Relaxed structures from a DFT study of these cases:
- the reaction O-H* + Hf(NMe2)4 → O-Hf(NMe2)3* + HNMe2 (Hf(NMe2)4 = tetrakis(dimethylamido)hafnium) at a full inhibitor layer of butanethiol (bound by BuSH + OH* → C4H9S* + H2O; 3.3 per nm²) on amorphous HfO2 with 6.7 OH per nm²
- the reaction Hf(NMe2)4 → HfC8H24N4(H)* (in which the surface's O-H bond parts, with what it took from the surface in brackets; Hf(NMe2)4 = tetrakis(dimethylamido)hafnium) at a full inhibitor layer of butanethiol (bound by BuSH + OH* → C4H9S* + H2O; 3.3 per nm²) on amorphous HfO2 with 6.7 OH per nm²
- tetrakis(dimethylamido)hafnium adsorbed on a full inhibitor layer of butanethiol (bound by BuSH + OH* → C4H9S* + H2O; 3.3 per nm²), less one molecule per cell, on amorphous HfO2 with 6.7 OH per nm²
- the reaction [C4H9S]* + Hf(NMe2)4 → NMe2* + [C4H9S]Hf(NMe2)3 (Hf(NMe2)4 = tetrakis(dimethylamido)hafnium) at a full inhibitor layer of butanethiol (bound by BuSH + OH* → C4H9S* + H2O; 3.3 per nm²) on amorphous HfO2 with 6.7 OH per nm²
- tetrakis(dimethylamido)hafnium adsorbed on a full inhibitor layer of butanethiol (bound by BuSH + OH* → C4H9S* + H2O; 3.3 per nm²) on amorphous HfO2 with 6.7 OH per nm²
- the reaction [C4H9S]* + Hf(NMe2)4 → NMe2* + [C4H9S]Hf(NMe2)3 (Hf(NMe2)4 = tetrakis(dimethylamido)hafnium) at a full inhibitor layer of butanethiol (bound by BuSH + OH* → C4H9S* + H2O; 3.3 per nm²), less one molecule per cell, on amorphous HfO2 with 6.7 OH per nm²
- the reaction Hf(NMe2)4 → HfC8H24N4(H)* (in which the surface's O-H bond parts, with what it took from the surface in brackets; Hf(NMe2)4 = tetrakis(dimethylamido)hafnium) at a full inhibitor layer of butanethiol (bound by BuSH + OH* → C4H9S* + H2O; 3.3 per nm²), less one molecule per cell, on amorphous HfO2 with 6.7 OH per nm²
- the reaction O-H* + Hf(NMe2)4 → O-Hf(NMe2)3* + HNMe2 (Hf(NMe2)4 = tetrakis(dimethylamido)hafnium) at a full inhibitor layer of butanethiol (bound by BuSH + OH* → C4H9S* + H2O; 3.3 per nm²), less one molecule per cell, on amorphous HfO2 with 6.7 OH per nm²

They can include metastable forms and reference structures, such as a clean host or a free molecule. Learned potentials proposed many of the starting structures, and made any amorphous part.

A slab (C24H70Hf29N4O59S4), relaxed in r2SCAN+rVV10 with the first 49 atoms held:
190
Lattice="11.0452 0 0 -0.3012 10.8186 0 0 0 35" pbc="T T F"
H 3.936 6.808 6
O 4.147 7.473 6.655
H 0.503 1.544 7.021
H 2.618 3.776 7.005
O 1.034 0.885 7.479
O 1.971 3.436 7.627
H 6.892 8.544 7.691
O 1.544 9.102 7.869
O 9.528 8.735 8.066
Hf 3.057 7.979 8.209
H 4.377 10.627 8.22
O 2.018 6.307 8.3
O 4.565 9.685 8.311
O 6.901 8.257 8.61
Hf -0.088 9.996 8.559
O 10.165 4.413 8.75
Hf 2.333 1.742 8.914
O 4.261 1.958 8.916
Hf 1.026 4.792 8.981
H 6.879 6.044 8.958
O 9.872 0.572 9.287
O 6.962 5.309 9.578
O 7.571 2.533 9.751
Hf 8.725 8.243 9.782
O 1.72 0.124 9.932
Hf 5.617 9.168 10.042
O 1.548 3.061 10.13
Hf 8.717 4.309 10.109
O 3.958 7.954 10.117
Hf 5.618 2.347 10.356
O 9.403 6.454 10.389
O 10.53 9.066 10.431
O 5.564 0.263 10.567
Hf 8.797 1.012 10.78
O 7.66 9.826 10.836
O 0.983 5.385 10.872
O 5.046 4.194 10.951
O 6.887 7.56 10.973
O 9.74 2.813 11.216
Hf 6.206 5.764 11.69
O 1.466 8.172 11.661
Hf 0.733 10.249 11.7
Hf -0.152 6.857 11.828
Hf 0.517 3.438 11.92
O 7.726 4.499 11.956
O 4.279 2.079 12.061
O 6.846 1.814 12.203
Hf 3.387 7.977 12.179
O 5.192 9.052 12.168
O 9.977 0.182 12.258
O 1.009 1.495 12.357
O 4.2 6.16 12.361
O 10.274 5.04 12.611
O 2.809 10.187 12.601
Hf 5.135 0.317 12.69
Hf 7.382 8.704 12.739
Hf 4.046 3.98 12.817
O 9.404 8.122 12.807
O 2.046 4.09 13.122
O 6.843 6.855 13.401
O 6.678 10.44 13.522
Hf 7.411 3.172 13.58
O 5.805 4.365 13.619
O 0.448 9.903 13.723
O 0.378 6.85 13.927
Hf 10.79 1.065 13.989
O -0.039 3.153 14.216
O 8.856 1.775 14.284
O 3.043 8.086 14.277
O 3.802 2.738 14.522
Hf 10.274 5.145 14.595
O 4.444 0.126 14.666
Hf 10.155 8.585 14.749
Hf 2.25 10.073 14.758
O 8.274 4.732 14.855
H 4.842 7.112 14.929
O 7.886 8.686 14.932
O 6.471 1.871 14.995
Hf 1.915 3.343 15.046
Hf 7.908 0.219 15.145
O 1.578 1.209 15.063
O 3.306 5.206 15.094
Hf 7.474 6.631 15.292
O 9.598 10.513 15.352
Hf 1.936 6.811 15.452
O 5.377 6.788 15.674
O 9.51 6.824 15.654
O 0.821 4.996 15.842
O 0.941 8.611 15.84
Hf 4.68 1.737 15.96
H 6.459 3.596 16.634
O 5.517 3.527 16.823
Hf 4.335 5.326 16.816
O 3.047 3.139 16.87
O 2.9 6.649 17.211
S 3.011 10.667 17.32
S 6.886 0.582 17.418
H 1.417 1.324 17.426
H 0.658 10.462 17.555
H 2.776 3.168 17.8
S 6.794 6.182 17.793
C 1.669 0.389 17.925
H 10.786 5.514 18.15
H -0.136 7.823 18.135
H 8.77 4.884 18.203
H 7.737 9.456 18.22
H 7.315 3.922 18.437
H 1.855 6.522 18.504
H 5.995 9.305 18.451
C 7.77 4.894 18.64
C 6.84 9.987 18.552
H 1.232 8.649 18.886
C 0.475 7.882 19.041
H 10.436 0.487 19.095
C 0.218 5.474 19.133
H 0.756 4.529 19.215
N 1.16 6.597 19.282
C 1.521 0.537 19.427
S 3.654 4.685 19.391
H 0.007 2.069 19.505
H 5.568 3.245 19.582
H 3.607 7.933 19.748
C 0.1 1.004 19.753
H 2.249 1.255 19.822
H 4.083 2.376 19.905
H 10.498 5.526 19.909
H 5.306 7.573 19.932
H -0.151 8.148 19.892
H 1.427 10.407 19.933
H 7.961 0.535 19.992
C 7.002 10.477 19.983
C 4.622 3.302 20.124
C 7.825 5.124 20.142
H 6.331 0.003 20.35
H 9.38 3.654 20.449
H 8.403 6.031 20.361
H 6.81 5.319 20.505
C 4.435 7.949 20.485
H 8.608 9.206 20.625
H 7.758 3.054 20.688
H 4.587 9.01 20.735
H 7.032 8.473 20.78
C 8.405 3.918 20.876
C 7.571 9.413 20.917
H 1.555 3.323 21.009
C 10.754 0.761 21.201
Hf 2.353 6.333 21.217
H 10.324 10.512 21.387
H 9.816 1.26 21.453
C 4.838 3.424 21.625
N 4.119 7.143 21.643
H 6.306 1.849 21.826
H 5.544 4.234 21.834
H 0.475 1.118 21.89
H 4.645 1.313 21.968
H 10.551 6.69 21.966
C 1.388 3.493 22.076
H 3.902 3.717 22.107
H 10.312 8.434 22.145
C 5.332 2.122 22.247
N 1.289 7.783 22.209
H 0.325 3.311 22.292
H 6.084 6.783 22.32
C 8.546 4.148 22.375
C 7.507 9.835 22.379
N 1.782 4.827 22.461
C -0.119 7.583 22.476
H 1.962 2.725 22.622
H 9.293 4.918 22.588
H 1.229 9.869 22.573
H 8.081 10.747 22.556
C 5.104 7.126 22.686
H 2.833 9.116 22.68
H 6.474 10.038 22.673
H 7.601 4.48 22.811
H 8.85 3.238 22.896
C 1.772 8.967 22.886
H 7.897 9.06 23.042
H 5.255 8.121 23.127
H 4.788 6.448 23.482
H 10.728 7.45 23.552
C 5.433 2.206 23.764
C 1.651 5.007 23.894
H 1.644 8.885 23.978
H 6.125 2.993 24.069
H 5.784 1.267 24.196
H 4.459 2.434 24.205
H 0.629 4.784 24.237
H 1.888 6.034 24.178
H 2.329 4.335 24.443

A slab (C24H70Hf29N4O59S4), relaxed in r2SCAN+rVV10 with the first 49 atoms held:
190
Lattice="11.0452 0 0 -0.3012 10.8186 0 0 0 35" pbc="T T F"
H 3.936 6.808 6
O 4.147 7.473 6.655
H 0.503 1.544 7.021
H 2.618 3.776 7.005
O 1.034 0.885 7.479
O 1.971 3.436 7.627
H 6.892 8.544 7.691
O 1.544 9.102 7.869
O 9.528 8.735 8.066
Hf 3.057 7.979 8.209
H 4.377 10.627 8.22
O 2.018 6.307 8.3
O 4.565 9.685 8.311
O 6.901 8.257 8.61
Hf -0.088 9.996 8.559
O 10.165 4.413 8.75
Hf 2.333 1.742 8.914
O 4.261 1.958 8.916
Hf 1.026 4.792 8.981
H 6.879 6.044 8.958
O 9.872 0.572 9.287
O 6.962 5.309 9.578
O 7.571 2.533 9.751
Hf 8.725 8.243 9.782
O 1.72 0.124 9.932
Hf 5.617 9.168 10.042
O 1.548 3.061 10.13
Hf 8.717 4.309 10.109
O 3.958 7.954 10.117
Hf 5.618 2.347 10.356
O 9.403 6.454 10.389
O 10.53 9.066 10.431
O 5.564 0.263 10.567
Hf 8.797 1.012 10.78
O 7.66 9.826 10.836
O 0.983 5.385 10.872
O 5.046 4.194 10.951
O 6.887 7.56 10.973
O 9.74 2.813 11.216
Hf 6.206 5.764 11.69
O 1.466 8.172 11.661
Hf 0.733 10.249 11.7
Hf -0.152 6.857 11.828
Hf 0.517 3.438 11.92
O 7.726 4.499 11.956
O 4.279 2.079 12.061
O 6.846 1.814 12.203
Hf 3.387 7.977 12.179
O 5.192 9.052 12.168
O 9.963 0.187 12.263
O 1.001 1.498 12.355
O 4.178 6.151 12.358
O 10.278 5.032 12.605
O 2.801 10.186 12.591
Hf 5.127 0.315 12.683
Hf 7.376 8.717 12.738
Hf 4.024 3.963 12.803
O 9.397 8.117 12.799
O 2.039 4.135 13.181
O 6.822 6.87 13.398
O 6.657 10.449 13.546
Hf 7.379 3.182 13.596
O 5.775 4.392 13.616
O 0.424 9.897 13.711
O 0.403 6.842 13.903
Hf 10.771 1.07 13.99
O 8.834 1.795 14.291
O -0.032 3.14 14.25
O 3.045 8.068 14.267
O 3.786 2.765 14.528
O 4.42 0.146 14.649
Hf 10.283 5.124 14.587
Hf 10.131 8.612 14.74
Hf 2.223 10.08 14.747
O 8.282 4.74 14.81
O 7.898 8.703 14.916
O 6.455 1.928 15.044
O 1.568 1.163 15.052
Hf 1.925 3.312 15.133
Hf 7.871 0.257 15.163
H 4.899 7.535 15.194
Hf 7.511 6.656 15.267
O 3.308 5.222 15.409
Hf 1.891 6.818 15.406
O 9.572 10.535 15.353
O 9.525 6.83 15.598
O 0.823 5.017 15.847
O 5.488 7.093 15.834
O 0.917 8.592 15.815
Hf 4.615 1.703 15.996
H 6.296 3.582 16.678
O 5.339 3.599 16.801
O 2.853 2.7 16.932
Hf 4.538 5.537 16.907
H 8.203 3.874 17.131
O 3.016 7.067 17.165
S 3.052 10.463 17.248
S 6.737 0.473 17.429
H 1.16 0.586 17.38
H 3.071 7.932 17.602
H 5.504 9.088 17.627
H 2.928 3.309 17.698
S 7.08 5.926 17.731
C 1.81 0.122 18.123
C 7.993 4.374 18.083
H 0.817 8.921 18.058
H 7.202 9.126 18.12
H 10.236 2.774 18.197
C 6.243 9.641 18.209
H 9.959 5.246 18.258
H 9.921 10.529 18.314
H 7.325 3.734 18.665
H 9.65 8.075 18.714
H 2.081 0.89 18.85
C 9.29 4.601 18.839
C 0.826 9.748 18.771
H 4.968 2.971 19.104
C 9.975 3.269 19.141
S 3.562 4.95 19.135
C 10.424 10.05 19.163
H 0.914 4.076 19.505
H 9.262 2.601 19.641
C 9.685 8.777 19.553
H 1.393 9.409 19.647
H 4.822 7.828 19.683
C 5.815 9.741 19.661
H 4.892 10.329 19.721
H 9.078 5.133 19.774
C 4.505 3.572 19.891
H 8.659 8.98 19.864
C 0.175 3.439 19.997
H 10.393 10.771 19.99
H 0.648 2.476 20.205
H 6.502 7.76 20.155
H 6.574 10.286 20.235
C 5.589 8.358 20.263
H 3.771 2.941 20.399
H 6.236 4.748 20.382
H 1.014 6.736 20.4
H 10.195 8.283 20.384
H 6.786 2.288 20.629
C 5.56 4.042 20.878
H -0.071 3.902 20.958
H 3.48 0.441 21.06
H 2.424 7.59 21.05
H 1.712 0.369 21.151
C 1.564 6.976 21.324
C 6.351 2.87 21.452
C 2.617 0.591 21.729
H 5.08 4.602 21.688
H 1.948 6.022 21.716
C 5.171 8.411 21.725
H 8.521 10.794 21.697
H 8.186 3.942 21.891
H 9.971 6.609 21.879
H 4.241 8.971 21.854
H 2.583 1.664 21.984
H 5.664 2.19 21.969
H 5.009 7.407 22.124
N 0.734 7.656 22.29
H 5.939 8.895 22.334
H 10.341 1.788 22.437
C 7.45 3.316 22.406
H 8.727 9.172 22.372
C 8.815 10.237 22.602
C 10.655 6.841 22.71
H 7.979 2.464 22.833
N 2.39 10.58 22.912
N 10.155 10.571 23.023
H -0.06 5.884 23.144
H 4.767 0.031 23.212
H 7.038 3.903 23.23
C 10.572 1.168 23.318
Hf 0.77 9.409 23.314
H 8.073 10.476 23.381
H 10.063 7.353 23.484
H 0.543 1.42 23.637
C 3.812 0.127 23.749
H 3.739 1.174 24.087
H 9.884 1.476 24.121
H 3.552 10.305 24.631
H 1.753 7.03 24.987
N 0.919 8.932 25.283
C 1.428 7.681 25.802
H 0.067 10.741 25.932
C 0.46 9.806 26.342
H 0.667 7.139 26.386
H 2.29 7.841 26.468
H 10.704 9.344 26.938
H 1.275 10.062 27.036

A slab (C24H70Hf29N4O59S4), relaxed in r2SCAN+rVV10 with the first 49 atoms held:
190
Lattice="11.0452 0 0 -0.3012 10.8186 0 0 0 35" pbc="T T F"
H 3.936 6.808 6
O 4.147 7.473 6.655
H 0.503 1.544 7.021
H 2.618 3.776 7.005
O 1.034 0.885 7.479
O 1.971 3.436 7.627
H 6.892 8.544 7.691
O 1.544 9.102 7.869
O 9.528 8.735 8.066
Hf 3.057 7.979 8.209
H 4.377 10.627 8.22
O 2.018 6.307 8.3
O 4.565 9.685 8.311
O 6.901 8.257 8.61
Hf -0.088 9.996 8.559
O 10.165 4.413 8.75
Hf 2.333 1.742 8.914
O 4.261 1.958 8.916
Hf 1.026 4.792 8.981
H 6.879 6.044 8.958
O 9.872 0.572 9.287
O 6.962 5.309 9.578
O 7.571 2.533 9.751
Hf 8.725 8.243 9.782
O 1.72 0.124 9.932
Hf 5.617 9.168 10.042
O 1.548 3.061 10.13
Hf 8.717 4.309 10.109
O 3.958 7.954 10.117
Hf 5.618 2.347 10.356
O 9.403 6.454 10.389
O 10.53 9.066 10.431
O 5.564 0.263 10.567
Hf 8.797 1.012 10.78
O 7.66 9.826 10.836
O 0.983 5.385 10.872
O 5.046 4.194 10.951
O 6.887 7.56 10.973
O 9.74 2.813 11.216
Hf 6.206 5.764 11.69
O 1.466 8.172 11.661
Hf 0.733 10.249 11.7
Hf -0.152 6.857 11.828
Hf 0.517 3.438 11.92
O 7.726 4.499 11.956
O 4.279 2.079 12.061
O 6.846 1.814 12.203
Hf 3.387 7.977 12.179
O 5.192 9.052 12.168
O 9.963 0.187 12.263
O 1.002 1.498 12.356
O 4.178 6.151 12.358
O 10.278 5.032 12.605
O 2.802 10.186 12.59
Hf 5.127 0.315 12.682
Hf 7.376 8.716 12.738
Hf 4.024 3.963 12.803
O 9.397 8.117 12.799
O 2.039 4.135 13.181
O 6.821 6.87 13.399
O 6.657 10.448 13.546
Hf 7.38 3.182 13.595
O 5.775 4.392 13.615
O 0.424 9.897 13.711
O 0.403 6.841 13.903
Hf 10.771 1.071 13.991
O 8.835 1.797 14.292
O -0.031 3.14 14.252
O 3.045 8.069 14.268
O 3.785 2.764 14.528
O 4.419 0.147 14.649
Hf 10.283 5.124 14.587
Hf 10.131 8.613 14.74
Hf 2.223 10.08 14.747
O 8.282 4.741 14.81
O 7.898 8.703 14.916
O 6.456 1.928 15.043
O 1.568 1.164 15.053
Hf 1.927 3.313 15.134
Hf 7.872 0.258 15.162
H 4.9 7.538 15.194
Hf 7.512 6.657 15.267
O 3.308 5.222 15.408
Hf 1.891 6.818 15.406
O 9.573 10.536 15.353
O 9.525 6.831 15.598
O 0.823 5.018 15.847
O 5.488 7.096 15.834
O 0.917 8.592 15.814
Hf 4.616 1.703 15.996
H 6.299 3.584 16.668
O 5.343 3.6 16.794
O 2.856 2.7 16.933
Hf 4.54 5.538 16.905
H 8.198 3.874 17.132
O 3.012 7.062 17.168
S 3.052 10.46 17.248
S 6.737 0.476 17.427
H 1.157 0.578 17.379
H 3.066 7.926 17.607
H 5.508 9.09 17.639
H 2.935 3.307 17.701
S 7.08 5.928 17.731
C 1.808 0.116 18.122
C 7.994 4.377 18.084
H 0.815 8.916 18.058
H 7.207 9.134 18.125
H 10.249 2.789 18.177
H 9.957 5.258 18.247
C 6.247 9.648 18.215
H 9.918 10.522 18.326
H 7.329 3.741 18.671
H 9.649 8.068 18.725
H 2.078 0.887 18.847
C 9.295 4.608 18.831
C 0.827 9.742 18.772
H 5.037 3.005 19.096
C 9.989 3.279 19.125
S 3.582 4.945 19.14
C 10.427 10.043 19.171
H 0.926 4.095 19.477
H 9.284 2.605 19.627
C 9.691 8.769 19.566
H 1.398 9.403 19.644
H 4.816 7.85 19.705
C 5.826 9.753 19.668
H 4.906 10.347 19.731
H 9.087 5.135 19.769
C 4.552 3.581 19.887
H 8.668 8.97 19.887
C 0.194 3.456 19.973
H 10.4 10.763 19.999
H 0.673 2.495 20.179
H 6.501 7.767 20.153
H 6.59 10.295 20.238
C 5.596 8.372 20.274
H 3.831 2.924 20.382
H 6.247 4.798 20.406
H 1.055 6.753 20.41
H 10.209 8.273 20.39
H 6.861 2.35 20.629
H -0.049 3.918 20.935
C 5.587 4.067 20.889
H 3.484 0.419 21.031
H 1.717 0.354 21.142
H 2.449 7.627 21.068
C 1.6 6.997 21.336
C 6.407 2.912 21.456
C 2.629 0.584 21.706
H 5.086 4.603 21.703
H 2 6.048 21.723
C 5.2 8.429 21.742
H 8.533 10.752 21.707
H 2.601 1.662 21.942
H 8.209 4.031 21.911
H 10.009 6.587 21.879
H 4.276 8.995 21.885
H 5.736 2.208 21.963
H 5.038 7.427 22.145
N 0.756 7.657 22.306
H 5.981 8.909 22.339
H 10.336 1.771 22.382
C 7.489 3.382 22.418
H 8.756 9.149 22.421
C 8.837 10.219 22.624
C 10.688 6.82 22.715
H 8.04 2.541 22.842
N 2.41 10.596 22.904
N 10.177 10.574 23.026
H -0.012 5.863 23.136
H 4.785 0.072 23.203
H 7.056 3.952 23.245
C 10.586 1.179 23.278
Hf 0.798 9.418 23.318
H 8.098 10.474 23.401
H 10.088 7.313 23.492
H 0.56 1.451 23.573
C 3.828 0.168 23.736
H 3.743 1.22 24.055
H 9.908 1.505 24.082
H 3.573 10.362 24.63
H 1.703 7.011 25.029
N 0.965 8.957 25.29
C 1.415 7.693 25.832
H 0.521 0.005 25.906
C 0.567 9.879 26.333
H 0.631 7.202 26.43
H 2.286 7.824 26.491
H -0.252 9.474 26.947
H 1.402 10.107 27.012

A slab (C16H46Hf28O59S4), relaxed in r2SCAN+rVV10 with the first 49 atoms held:
153
Lattice="11.0452 0 0 -0.3012 10.8186 0 0 0 30" pbc="T T F"
H 3.936 6.808 6
O 4.147 7.473 6.655
H 0.503 1.544 7.021
H 2.618 3.776 7.005
O 1.034 0.885 7.479
O 1.971 3.436 7.627
H 6.892 8.544 7.691
O 1.544 9.102 7.87
O 9.528 8.735 8.066
Hf 3.057 7.979 8.209
H 4.377 10.627 8.22
O 2.018 6.307 8.3
O 4.565 9.685 8.312
O 6.901 8.257 8.61
Hf -0.088 9.996 8.559
O 10.165 4.413 8.75
Hf 2.333 1.742 8.914
O 4.261 1.958 8.916
Hf 1.026 4.792 8.981
H 6.879 6.044 8.958
O 9.872 0.572 9.287
O 6.962 5.309 9.578
O 7.571 2.533 9.751
Hf 8.725 8.243 9.782
O 1.72 0.124 9.932
Hf 5.617 9.168 10.042
O 1.548 3.061 10.13
Hf 8.717 4.309 10.109
O 3.958 7.954 10.117
Hf 5.618 2.347 10.356
O 9.403 6.454 10.389
O 10.53 9.066 10.431
O 5.564 0.263 10.567
Hf 8.797 1.012 10.78
O 7.66 9.826 10.836
O 0.983 5.385 10.872
O 5.046 4.194 10.951
O 6.887 7.56 10.973
O 9.74 2.813 11.216
Hf 6.206 5.764 11.69
O 1.466 8.172 11.661
Hf 0.733 10.249 11.7
Hf -0.152 6.857 11.828
Hf 0.517 3.438 11.92
O 7.726 4.499 11.956
O 4.279 2.079 12.061
O 6.846 1.814 12.203
Hf 3.387 7.977 12.179
O 5.192 9.052 12.168
O 9.968 0.189 12.26
O 1.006 1.499 12.358
O 4.177 6.15 12.358
O 10.279 5.032 12.608
O 2.803 10.183 12.59
Hf 5.133 0.316 12.68
Hf 7.378 8.716 12.736
Hf 4.024 3.962 12.8
O 9.397 8.116 12.798
O 2.04 4.133 13.185
O 6.819 6.872 13.395
O 6.66 10.449 13.543
Hf 7.381 3.186 13.596
O 5.775 4.393 13.611
O 0.424 9.892 13.711
O 0.396 6.845 13.909
Hf 10.777 1.071 13.993
O 8.839 1.796 14.283
O -0.027 3.14 14.256
O 3.034 8.061 14.268
O 3.794 2.777 14.536
O 4.422 0.161 14.642
Hf 10.277 5.125 14.59
Hf 10.132 8.609 14.745
Hf 2.225 10.085 14.739
O 8.275 4.74 14.821
O 7.896 8.704 14.914
O 6.459 1.931 15.038
O 1.574 1.162 15.059
Hf 1.93 3.318 15.14
H 4.869 7.492 15.15
Hf 7.879 0.259 15.157
Hf 7.501 6.662 15.266
O 9.573 10.535 15.346
O 3.289 5.21 15.433
Hf 1.879 6.825 15.42
O 9.517 6.828 15.603
O 5.461 7.072 15.802
O 0.909 8.595 15.835
O 0.813 5.018 15.853
Hf 4.633 1.711 15.994
H 6.327 3.607 16.732
O 5.367 3.61 16.827
O 2.871 2.681 16.94
Hf 4.524 5.538 16.921
O 3.016 7.074 17.172
S 3.108 10.398 17.198
H 8.56 4.239 17.334
S 6.767 0.521 17.427
H 3.116 7.965 17.549
H 1.436 0.827 17.692
H 2.94 3.286 17.712
S 7.035 6.06 17.746
H 5.617 9.114 17.728
H 0.953 9.926 18.085
C 8.116 4.664 18.24
C 1.615 10.791 18.172
H 7.277 9.264 18.319
C 6.295 9.741 18.31
H 10.712 3.699 18.697
H 7.488 3.897 18.7
H 9.745 5.964 18.749
H 4.996 2.999 19.172
S 3.531 4.938 19.151
C 9.191 5.135 19.204
C 2.257 0.276 19.618
H 2.998 1.084 19.648
C 10.16 4.022 19.589
C 5.768 9.938 19.719
H 4.863 10.552 19.677
H 4.7 8.07 19.798
H 9.595 3.151 19.941
C 4.537 3.625 19.943
H 0.576 1.563 19.96
H 8.71 5.535 20.104
H 2.431 10.22 20.077
H 6.199 4.92 20.337
H 0.665 5.344 20.327
H 6.501 10.498 20.31
C 1.033 0.685 20.428
H 6.342 7.97 20.386
C 5.45 8.607 20.392
H -0.019 10.706 20.382
H 3.832 3.004 20.499
H 7.003 2.559 20.592
C 0.091 4.479 20.663
H 0.809 3.697 20.915
C 5.606 4.175 20.877
C 6.516 3.077 21.428
H 10.604 4.756 21.577
H 5.066 1.475 21.721
H 5.122 4.71 21.702
C 4.944 8.784 21.816
H 4.045 9.406 21.838
C 1.379 0.989 21.879
H 2.133 1.778 21.944
H 7.319 3.544 22.008
C 5.789 2.056 22.297
H 4.697 7.824 22.272
H 1.787 0.105 22.377
H 0.506 1.319 22.443
H 5.695 9.273 22.441
H 6.488 1.349 22.746
H 5.247 2.55 23.108

A slab (C24H70Hf29N4O59S4), relaxed in r2SCAN+rVV10 with the first 49 atoms held:
190
Lattice="11.0452 0 0 -0.3012 10.8186 0 0 0 35" pbc="T T F"
H 3.936 6.808 6
O 4.147 7.473 6.655
H 0.503 1.544 7.021
H 2.618 3.776 7.005
O 1.034 0.885 7.479
O 1.971 3.436 7.627
H 6.892 8.544 7.691
O 1.544 9.102 7.869
O 9.528 8.735 8.066
Hf 3.057 7.979 8.209
H 4.377 10.627 8.22
O 2.018 6.307 8.3
O 4.565 9.685 8.311
O 6.901 8.257 8.61
Hf -0.088 9.996 8.559
O 10.165 4.413 8.75
Hf 2.333 1.742 8.914
O 4.261 1.958 8.916
Hf 1.026 4.792 8.981
H 6.879 6.044 8.958
O 9.872 0.572 9.287
O 6.962 5.309 9.578
O 7.571 2.533 9.751
Hf 8.725 8.243 9.782
O 1.72 0.124 9.932
Hf 5.617 9.168 10.042
O 1.548 3.061 10.13
Hf 8.717 4.309 10.109
O 3.958 7.954 10.117
Hf 5.618 2.347 10.356
O 9.403 6.454 10.389
O 10.53 9.066 10.431
O 5.564 0.263 10.567
Hf 8.797 1.012 10.78
O 7.66 9.826 10.836
O 0.983 5.385 10.872
O 5.046 4.194 10.951
O 6.887 7.56 10.973
O 9.74 2.813 11.216
Hf 6.206 5.764 11.69
O 1.466 8.172 11.661
Hf 0.733 10.249 11.7
Hf -0.152 6.857 11.828
Hf 0.517 3.438 11.92
O 7.726 4.499 11.956
O 4.279 2.079 12.061
O 6.846 1.814 12.203
Hf 3.387 7.977 12.179
O 5.192 9.052 12.168
O 9.983 0.178 12.255
O 1.012 1.496 12.351
O 4.191 6.158 12.355
O 10.265 5.046 12.597
O 2.811 10.185 12.602
Hf 5.14 0.317 12.696
Hf 7.377 8.701 12.743
Hf 4.039 3.983 12.799
O 9.404 8.117 12.808
O 2.043 4.112 13.132
O 6.819 6.857 13.41
O 6.672 10.432 13.521
Hf 7.397 3.169 13.578
O 5.792 4.367 13.608
O 0.451 9.9 13.732
O 0.392 6.848 13.935
Hf 10.786 1.071 13.984
O -0.05 3.159 14.189
O 8.85 1.779 14.277
O 3.028 8.089 14.3
O 3.78 2.755 14.511
Hf 10.256 5.144 14.575
O 4.432 0.118 14.674
O 8.261 4.728 14.842
Hf 10.147 8.584 14.75
Hf 2.244 10.066 14.768
O 6.435 1.839 14.943
O 7.887 8.688 14.936
Hf 1.9 3.351 15.045
H 4.825 7.197 15.025
Hf 7.919 0.223 15.142
O 1.557 1.24 15.053
O 3.304 5.244 15.165
Hf 7.457 6.623 15.3
O 9.604 10.517 15.351
Hf 1.936 6.777 15.474
O 9.494 6.82 15.625
O 0.802 4.987 15.812
O 5.367 6.861 15.761
Hf 4.663 1.764 15.926
O 0.917 8.584 15.881
H 6.468 3.638 16.545
O 5.518 3.564 16.684
O 3.062 3.219 16.896
Hf 4.363 5.338 16.905
S 2.896 10.766 17.276
S 7.069 0.745 17.428
O 2.759 6.586 17.379
H 0.517 10.679 17.404
H 1.369 1.51 17.543
H 0.617 7.458 17.653
H 2.75 3.018 17.784
H 9.906 5.805 17.753
S 6.857 6.064 17.778
C 1.56 0.495 17.899
H 4.334 8.548 18.039
H 0.451 5.102 18.062
H 9.514 8.121 18.113
H 8.519 4.346 18.195
H 8.592 10.351 18.343
C 10.749 5.795 18.446
H 7.133 9.369 18.379
H 6.89 3.834 18.627
N 0.284 7.143 18.566
C 7.527 10.362 18.584
C 7.598 4.662 18.69
C 10.267 8.099 18.909
H 5.828 8.249 18.94
C 4.782 8.556 19.032
H 10.695 9.088 19.05
H 4.992 2.493 19.186
C 1.417 0.412 19.405
H 10.311 0.453 19.386
S 4.261 4.784 19.422
H 10.419 5.477 19.433
H 4.757 9.597 19.389
H 0.002 2.029 19.459
H 1.339 3.879 19.642
H 3.291 2.552 19.661
Hf 2.295 6.751 19.721
H 1.205 10.188 19.729
C 4.271 3.004 19.833
H 9.776 7.793 19.827
H 2.24 0.942 19.893
C 0.085 1.009 19.853
N 4.102 7.655 19.918
C 7.306 10.755 20.032
C 7.83 5.017 20.147
H 6.537 0.078 20.205
H 8.084 0.905 20.22
H 8.456 5.912 20.226
H 9.383 3.551 20.416
H 6.864 5.27 20.593
C 1.289 4.019 20.728
H 7.427 8.732 20.742
H 8.932 9.622 20.848
H 7.793 3.002 20.883
C 8.462 3.868 20.919
H 0.27 3.753 21.047
H 5.807 6.998 20.953
C 7.852 9.709 20.995
N 1.629 5.363 21.111
C 4.832 7.466 21.147
N 1.598 8.158 21.111
H 3.178 9.545 21.132
H 4.85 0.702 21.241
H 1.96 3.274 21.182
C 4.653 2.849 21.302
C 10.937 1.028 21.363
H 5.714 3.095 21.421
H -0.166 7.08 21.536
H 10.016 1.547 21.634
H 5.018 8.418 21.667
H 10.717 8.843 21.69
C 2.343 9.224 21.75
H 10.88 0.019 21.772
H 3.293 1.266 21.796
H 4.287 6.813 21.837
C 0.352 7.992 21.837
H 0.719 1.535 21.863
C 4.368 1.464 21.863
H 4.108 3.595 21.89
H 1.711 10.102 21.938
C 8.754 4.243 22.365
H 9.444 5.09 22.414
C 1.764 5.423 22.549
C 7.558 10.038 22.45
H 6.482 10.075 22.632
H 8.273 0.193 22.725
H 2.737 8.914 22.735
H 9.204 3.417 22.919
H 7.836 4.534 22.882
H 2.497 4.681 22.911
H 2.1 6.406 22.871
H 0.523 7.925 22.923
H 0.816 5.198 23.065
H 7.986 9.292 23.123
C 4.817 1.324 23.31
H 5.89 1.505 23.408
H 4.609 0.325 23.698
H 4.3 2.045 23.947
